Relaxed surfaces of Ga8As7N (F-43m)

Miller indices refer to the conventional cell with roughly a = 11.2 Å. A slab's termination, or an adsorbate's site, needn't be the most stable one. Unless it was free, the lattice is the bulk crystal's, which may come from another functional.

A (110) slab (14 As, 16 Ga and 2 N atoms), relaxed in RPBE with the first 16 atoms held:
32
Lattice="8.0067 0 0 0 11.3232 0 0 0 20.1773" pbc="T T F"
As 0 0.01 9.204
N 4.003 0 9.204
Ga 2.234 1.251 9.204
Ga 5.773 1.251 9.204
As 0 5.652 9.204
As 4.003 5.662 9.204
Ga 1.984 7.089 9.204
Ga 6.022 7.089 9.204
Ga 4.003 10.072 10.973
As 1.995 2.831 11.199
As 6.012 2.831 11.199
Ga 4.003 4.234 11.223
As 2.009 8.492 11.213
As 5.998 8.492 11.213
Ga 0 9.896 11.188
Ga 0 4.41 11.438
As 2.051 2.467 6.974
As 5.956 2.467 6.974
As 2.123 8.451 7.039
As 5.884 8.451 7.039
Ga 4.003 3.788 7.608
Ga 0 9.479 7.623
Ga 0 3.661 7.712
Ga 4.003 9.832 7.893
Ga 1.983 0.997 12.833
Ga 6.023 0.997 12.833
N 0 5.774 12.83
Ga 1.802 6.554 12.79
Ga 6.205 6.554 12.79
As 4.003 11.03 13.323
As 4.003 5.368 13.49
As 0 11.054 13.498

A (110) slab (14 As, 16 Ga and 2 N atoms), relaxed in RPBE with the first 16 atoms held:
32
Lattice="8.0067 0 0 0 11.3232 0 0 0 20.1773" pbc="T T F"
As 2.051 2.467 5.724
As 5.956 2.467 5.724
As 2.123 8.451 5.789
As 5.884 8.451 5.789
Ga 4.003 3.788 6.358
Ga 0 9.479 6.373
Ga 0 3.661 6.462
Ga 4.003 9.832 6.643
As 0 0.01 7.954
N 4.003 0 7.954
Ga 2.234 1.251 7.954
Ga 5.773 1.251 7.954
As 0 5.652 7.954
As 4.003 5.662 7.954
Ga 1.984 7.089 7.954
Ga 6.022 7.089 7.954
Ga 4.003 10.16 9.782
As 2.012 2.803 10.005
As 5.995 2.803 10.005
As 2.022 8.542 9.983
As 5.985 8.542 9.983
Ga 0 4.333 10.107
Ga 4.003 4.277 10.1
Ga 0 9.972 10.074
N 0 5.742 11.497
Ga 1.78 6.562 11.507
Ga 6.227 6.562 11.507
Ga 1.983 1.015 11.672
Ga 6.024 1.015 11.672
As 4.003 11.046 12.153
As 4.003 5.444 12.303
As 0 11.09 12.378

A (110) slab (14 As, 16 Ga and 2 N atoms), relaxed in RPBE with the first 16 atoms held:
32
Lattice="8.0067 0 0 0 11.3232 0 0 0 20.1773" pbc="T T F"
As 4.003 5.368 5.437
As 0 11.054 5.429
As 4.003 11.03 5.604
Ga 1.983 0.997 6.095
Ga 6.023 0.997 6.095
N 0 5.774 6.097
Ga 1.802 6.554 6.137
Ga 6.205 6.554 6.137
Ga 0 4.41 7.489
As 1.995 2.831 7.729
As 6.012 2.831 7.729
Ga 4.003 4.234 7.704
As 2.009 8.492 7.715
As 5.998 8.492 7.715
Ga 0 9.896 7.739
Ga 4.003 10.072 7.954
N 4.003 0.031 9.622
As 0 0.047 9.704
Ga 2.274 1.257 9.783
Ga 5.732 1.257 9.783
As 0 5.612 9.79
As 4.003 5.676 9.779
Ga 1.978 7.148 9.885
Ga 6.028 7.148 9.885
Ga 4.003 9.911 11.024
Ga 0 3.616 11.264
Ga 0 9.568 11.329
Ga 4.003 3.8 11.361
As 2.073 2.441 12.008
As 5.934 2.441 12.008
As 2.128 8.573 11.976
As 5.879 8.573 11.976

A (110) slab with N added as an adsorbate (14 As, 16 Ga and 3 N atoms), relaxed in RPBE with the first 16 atoms held:
33
Lattice="8.0067 0 0 0 11.3232 0 0 0 20.1773" pbc="T T F"
As 2.051 2.467 5.724
As 5.956 2.467 5.724
As 2.123 8.451 5.789
As 5.884 8.451 5.789
Ga 4.003 3.788 6.358
Ga 0 9.479 6.373
Ga 0 3.661 6.462
Ga 4.003 9.832 6.643
As 0 0.01 7.954
N 4.003 0 7.954
Ga 2.234 1.251 7.954
Ga 5.773 1.251 7.954
As 0 5.652 7.954
As 4.003 5.662 7.954
Ga 1.984 7.089 7.954
Ga 6.022 7.089 7.954
Ga 3.988 10.239 9.653
As 5.907 8.599 9.938
As 2.062 2.758 9.973
As 5.99 2.833 10.033
Ga 0.048 4.271 10.079
As 2.067 8.437 10.086
Ga 0.039 9.981 10.15
Ga 3.996 4.341 10.15
Ga 4.207 7.573 11.409
Ga 1.354 6.136 11.501
Ga 2.006 0.974 11.651
Ga 6.037 0.998 11.659
As 4.023 10.974 12.101
As 3.682 5.45 12.422
As 0.015 11.101 12.428
N 7.509 7.058 15.108
N 7.01 7.604 15.93

A (110) slab with H added as an adsorbate (14 As, 16 Ga, 1 H and 2 N atoms), relaxed in RPBE with the first 16 atoms held:
33
Lattice="8.0067 0 0 0 11.3232 0 0 0 20.1773" pbc="T T F"
As 2.051 2.467 5.724
As 5.956 2.467 5.724
As 2.123 8.451 5.789
As 5.884 8.451 5.789
Ga 4.003 3.788 6.358
Ga 0 9.479 6.373
Ga 0 3.661 6.462
Ga 4.003 9.832 6.643
As 0 0.01 7.954
N 4.003 0 7.954
Ga 2.234 1.251 7.954
Ga 5.773 1.251 7.954
As 0 5.652 7.954
As 4.003 5.662 7.954
Ga 1.984 7.089 7.954
Ga 6.022 7.089 7.954
Ga 4.003 10.19 9.751
As 2.024 2.814 10.007
As 5.982 2.814 10.007
Ga 0 4.301 10.045
As 2.033 8.554 9.972
As 5.973 8.554 9.972
Ga 4.003 4.312 10.121
Ga 0 9.98 10.074
N 0 5.763 11.552
Ga 1.913 6.661 11.573
Ga 6.094 6.661 11.573
Ga 1.988 1.019 11.669
Ga 6.019 1.019 11.669
As 4.003 11.043 12.146
H 0 5.193 12.417
As 4.003 5.463 12.368
As 0 11.099 12.376
